Relaxed crystal structures

TmZrSb (I4/mmm), relaxed in r2SCAN:
{"group": "I4/mmm", "cell": {"a": 4.25, "c": 16.394}, "sites": [["Tm", "4e", 0, 0, 0.1752], ["Zr", "4c", 0, 0.5, 0], ["Sb", "4e", 0, 0, 0.3643]]}

Ba2N (R-3m), no spin, relaxed in r2SCAN:
{"group": "R-3m", "cell": {"a": 4.014, "c": 22.972}, "sites": [["Ba", "6c", 0, 0, 0.2685], ["N", "3a", 0, 0, 0]]}

BaSrSb (I4/mmm), relaxed in r2SCAN:
{"group": "I4/mmm", "cell": {"a": 5.177, "c": 18.39}, "sites": [["Ba", "4e", 0, 0, 0.1768], ["Sr", "4c", 0, 0.5, 0], ["Sb", "4e", 0, 0, 0.3701]]}

LiLaSb (I4/mmm), relaxed in r2SCAN:
{"group": "I4/mmm", "cell": {"a": 4.51, "c": 16.503}, "sites": [["La", "4e", 0, 0, 0.1702], ["Li", "4c", 0, 0.5, 0], ["Sb", "4e", 0, 0, 0.3748]]}

LaMgSb (I4/mmm), relaxed in r2SCAN:
{"group": "I4/mmm", "cell": {"a": 4.549, "c": 16.353}, "sites": [["La", "4e", 0, 0, 0.1676], ["Mg", "4c", 0, 0.5, 0], ["Sb", "4e", 0, 0, 0.3691]]}

SrLaSb (I4/mmm), relaxed in r2SCAN:
{"group": "I4/mmm", "cell": {"a": 4.818, "c": 18.227}, "sites": [["Sr", "4e", 0, 0, 0.1774], ["La", "4c", 0, 0.5, 0], ["Sb", "4e", 0, 0, 0.3653]]}
